Relaxed structures: amorphous As30Sb27Se43

A learned potential made each cell by melting and quenching, and DFT then relaxed it at 0 K.

A cell of the glass, with its volume free (As31Sb27Se44), relaxed in r2SCAN+rVV10:
102
Lattice="14.4477 0 0 0 14.4477 0 0 0 14.4477" pbc="T T T"
Sb 10.519 11.284 0.063
Se 3.177 9.501 0.274
Se 10.695 3.5 0.353
Sb 13.264 3.553 0.772
Se 12.281 9.473 0.775
Sb 12.901 13.844 0.884
As 2.337 14.4 1.002
Sb 9.928 1.098 1.144
Se 7.435 1.842 1.122
As 6.785 9.891 1.413
Se 4.232 3.396 1.521
Sb 6.211 4.986 1.543
As 0.721 12.625 1.612
As 4.344 13.233 2.042
Se 9.056 7.474 2.222
Sb 2.704 6.735 2.333
As 13.202 1.538 2.528
Se 12.344 6.243 2.69
Se 7.316 11.792 2.839
Se 11.796 12.539 2.935
Se 5.246 7.044 2.98
Sb 11.337 8.653 3.038
Se 3.41 11.206 2.979
As 10.076 5.483 3.166
As 2.025 1.02 3.266
As 10.946 1.952 3.47
Se 0.095 9.645 3.734
Sb 3.004 4.339 3.927
As 0.543 13.57 3.894
Se 0.422 4.463 4.048
As 4.012 14.336 4.294
Sb 9.244 11.155 4.445
Se 6.503 3.797 4.52
As 1.215 7.625 4.471
As 2.526 12.41 4.915
Sb 11.56 14.244 4.922
Se 7.444 0.501 5.066
As 14.387 2.398 5.142
Se 9.954 6.103 5.516
As 8.396 2.686 5.602
As 3.287 8.485 5.557
Sb 6.446 6.135 5.779
As 6.014 9.594 5.858
As 13.919 10.521 5.978
As 9.15 13.471 5.954
Sb 12.449 5.804 6.168
As 3.757 6.115 6.196
Se 5.473 11.911 6.152
Se 12.382 3.161 6.301
Se 8.409 9.545 6.331
Se 11.64 9.91 6.587
Se 3.888 2.274 6.932
Se 0.991 14.316 7.108
As 0.189 8.495 7.216
Sb 1.323 2.442 7.49
As 2.362 9.584 7.58
As 7.453 2.815 7.944
Se 7.264 5.199 8.127
As 5.911 8.89 8.335
Se 11.781 6.344 8.632
As 2.581 13.342 8.621
As 8.189 11.778 8.744
Se 9.718 2.881 8.839
Se 0.939 5.836 8.785
Sb 3.555 5.809 8.836
Sb 5.587 11.498 8.787
Sb 12.516 8.834 8.854
Sb 4.338 0.968 9.125
Sb 10.239 0.341 9.236
As 3.668 8.435 9.28
Se 7.784 14.077 9.566
Se 13.166 2.81 9.673
Se 13.833 12.183 9.786
As 1.077 13.729 10.55
Se 2.556 2.25 10.569
Se 9.086 8.402 10.647
Sb 0.382 4.365 10.942
Se 6.2 3.53 11.229
Sb 8.255 10.834 11.379
Sb 6.682 6.119 11.536
Se 0.618 8.951 11.62
Se 10.74 0.334 11.815
Se 5.726 10.141 11.776
Sb 11.74 2.734 11.892
Se 12.896 5.95 11.987
Se 11.429 10.765 12.051
Se 2.307 12.215 12.113
As 13.213 12.352 12.106
Sb 4.066 3.02 12.59
Sb 3.393 8 12.726
Se 8.783 5.363 12.804
Se 4.797 0.538 12.917
Sb 7.356 0.935 13.045
Sb 10.037 7.632 12.987
As 0.589 10.915 13.121
Se 13.913 1.995 13.204
As 14.318 7.337 13.342
Se 1.832 5.927 13.425
Se 5.537 6.661 13.815
Se 7.71 12.926 13.787
As 8.472 9.644 14.01
Sb 5.379 11.507 14.083

A cell of the glass, with its volume free (As31Sb27Se44), relaxed in r2SCAN+rVV10:
102
Lattice="14.2992 0 0 0 14.2992 0 0 0 14.2992" pbc="T T T"
Se 3.559 4.005 0.092
Sb 13.902 10.184 0.135
As 8.8 9.819 0.386
Se 12.883 5.267 0.738
As 6.055 6.726 0.67
Se 2.093 6.858 0.661
Sb 3.886 1.474 0.761
Sb 0.146 3.109 0.871
Sb 9.994 7.478 0.903
As 10.586 11.491 0.877
As 1.95 9.23 1.096
As 13.271 13.541 1.207
Se 5.16 8.868 1.412
As 1.475 13.222 1.569
Sb 8.234 14.028 1.665
Se 6.226 12.315 1.762
Se 12.629 1.47 1.961
As 4.599 5.069 2.003
Se 6.164 3.224 2.146
Se 7.789 6.665 2.318
As 1.858 1.192 2.531
Se 12.628 9.743 2.562
Sb 7.284 9.948 2.597
Sb 0.868 6.635 3.037
Se 9.787 12.336 3.053
Se 0.83 4.078 3.38
Se 1.383 11.934 3.585
Sb 13.029 12.108 3.586
Sb 11.617 6.104 4.045
As 9.062 4.011 4.159
Se 10.196 1.904 4.385
Se 6.708 0.59 4.54
Se 3.084 0.697 4.532
Se 3.048 6.949 4.456
As 9.893 8.132 4.505
Sb 6.428 3.195 4.798
As 4.525 10.291 5.073
Se 13.502 0.62 5.295
As 2.378 9.039 5.457
Sb 3.066 3.092 5.596
As 6.229 6.776 5.666
Se 13.441 6.866 5.774
Sb 12.55 2.921 5.941
Sb 8.788 0.386 6.095
As 9.881 5.117 6.221
Sb 11.468 9.311 6.296
As 8.582 7.165 6.376
As 5.63 8.912 6.824
Se 9.332 10.826 6.765
Se 0.36 11.606 6.818
Sb 3.853 12.124 6.963
Sb 0.895 14.19 7.14
Se 0.468 3.682 7.45
Se 7.542 2.181 7.474
Se 5.71 5.339 7.519
As 3.351 8.275 7.63
Se 6.346 12.609 7.667
Se 4.055 2.256 7.903
As 13.28 5.542 7.929
Sb 11.726 12.643 7.964
Se 11.306 2.148 8.151
Sb 9.327 3.787 8.524
Se 11.221 7.901 8.507
As 8.111 10.208 8.779
As 0.83 10.514 8.93
As 3.338 10.354 8.965
Se 0.406 6.995 9.219
Se 13.598 14.176 9.237
As 8.931 7.903 9.327
As 2.371 1.392 9.42
Sb 2.412 5.315 9.402
Se 9.725 13.582 9.416
Sb 5.928 0.022 9.603
Sb 6.199 6.14 10.031
Se 3.454 13.601 9.995
Sb 11.931 10.607 10.1
Se 6.006 3.515 10.432
As 9.406 11.478 10.53
As 13.616 3.166 10.715
Se 3.876 6.855 10.935
Sb 0.708 12.343 10.97
As 12.043 5.117 11.138
Se 6.622 9.046 11.417
Se 9.421 2.187 11.462
As 3.087 2.421 11.614
As 1.385 4.216 11.637
As 8.989 8.699 11.728
As 7.287 13.286 11.686
Se 1.025 9.639 11.934
Se 12.591 12.313 11.95
Sb 7.311 3.073 12.636
Se 12.944 2.009 12.783
Sb 13.749 6.433 12.83
Se 9.143 6.52 12.885
Se 3.785 11.728 12.987
Se 6.23 0.691 13.089
Sb 10.916 3.665 13.087
Se 2.051 0.862 13.169
As 3.099 9.435 13.168
Sb 6.326 11.186 13.213
Se 12.168 8.523 13.314
Se 9.606 13.304 13.876

A cell of the glass, with its volume free (As31Sb27Se44), relaxed in r2SCAN+rVV10:
102
Lattice="14.3813 0 0 0 14.3813 0 0 0 14.3813" pbc="T T T"
As 7.435 1.317 0.072
Se 0.674 8.264 0.063
As 6.78 7.108 0.277
Se 1.553 11.766 0.34
Se 12.996 0.858 0.457
As 3.392 5.927 0.474
Se 4.826 12.85 0.863
Se 11.447 8.859 0.991
Se 7.466 9.311 1.026
Se 1.951 2.739 1.088
Se 9.368 5.004 1.147
Se 9.108 12.213 1.091
Se 13.31 5.211 1.716
Sb 0.93 0.46 1.821
Se 4.089 9.388 1.776
Sb 1.569 9.791 2.005
Sb 11.342 3.619 2.241
Se 5.963 6.015 2.249
As 10.068 14.13 2.201
Sb 9.399 8.107 2.368
As 7.802 0.778 2.471
Se 12.789 12.169 2.556
Se 4.95 2.216 2.902
Sb 12.471 9.662 3.253
Sb 5.737 12.931 3.499
As 3.661 0.34 3.565
Se 8.282 2.825 3.647
As 1.863 6.951 3.599
Sb 4.503 7.616 3.782
Se 14.03 1.478 3.87
As 12.21 6.713 4.443
As 10.024 9.801 4.364
Se 9.79 13.235 4.415
Se 11.216 4.535 4.716
As 1.21 4.909 4.841
Sb 12.366 13.069 4.953
Se 1.196 12.544 5.074
Sb 6.203 2.523 5.238
Se 5.027 5.158 5.227
Sb 4.492 10.912 5.263
Sb 8.431 6.459 5.54
As 1.202 8.31 5.555
Se 3.303 1.237 5.795
Se 6.977 10.221 5.757
Se 6.882 14.159 5.78
As 10.613 7.983 5.967
Sb 0.785 0.575 6.083
As 14.037 6.413 6.097
Sb 10.526 1.663 6.425
Se 12.46 10.823 6.454
As 6.47 8.02 6.612
Sb 3.029 5.044 6.845
Sb 0.544 11.168 7.213
Se 2.783 7.645 7.261
Se 4.145 12.18 7.531
Se 9.896 13.691 7.489
Se 8.543 2.947 7.701
As 5.617 14.1 7.796
Se 12.568 1.926 7.889
As 9.21 5.266 7.862
Sb 12.632 5.062 8.637
Se 0.026 13.239 8.752
As 7.338 8.224 8.943
As 9.922 10.41 9.135
As 7.104 12.474 9.088
As 5.042 3.111 9.155
Se 0.748 4.778 9.339
Se 7.335 5.802 9.285
As 12.733 7.754 9.352
Se 3.344 1.416 9.644
As 10.276 7.958 9.603
Sb 10.826 14.061 9.835
Se 5.267 8.824 10.021
As 11.869 11.539 10.197
Sb 2.147 12.731 10.254
Se 6.697 2.057 10.596
As 11.715 3.324 10.57
As 4.008 4.886 10.616
As 5.19 12.46 10.633
Sb 1.467 6.841 10.785
Se 8.443 13.483 10.857
Se 13.87 2.34 11.078
Se 2.112 10.26 11.128
Se 13.457 7.568 11.619
Sb 8.907 10.464 11.595
Sb 4.809 0.646 11.717
Se 9.634 7.947 11.941
Sb 5.912 10.356 12.116
As 5.785 5.467 12.224
Sb 13.28 0.122 12.337
As 2.938 3.425 12.301
Se 1.45 14.056 12.435
Se 11.541 4.833 12.5
Se 11.172 11.414 12.513
Sb 0.198 10.349 12.967
Sb 9.175 4.044 13.14
As 1.663 5.388 13.108
As 4.656 7.432 13.349
Se 9.679 1.507 13.585
As 4.725 3.985 13.981
Sb 7.089 13.054 14.051
Sb 14.184 3.639 14.183
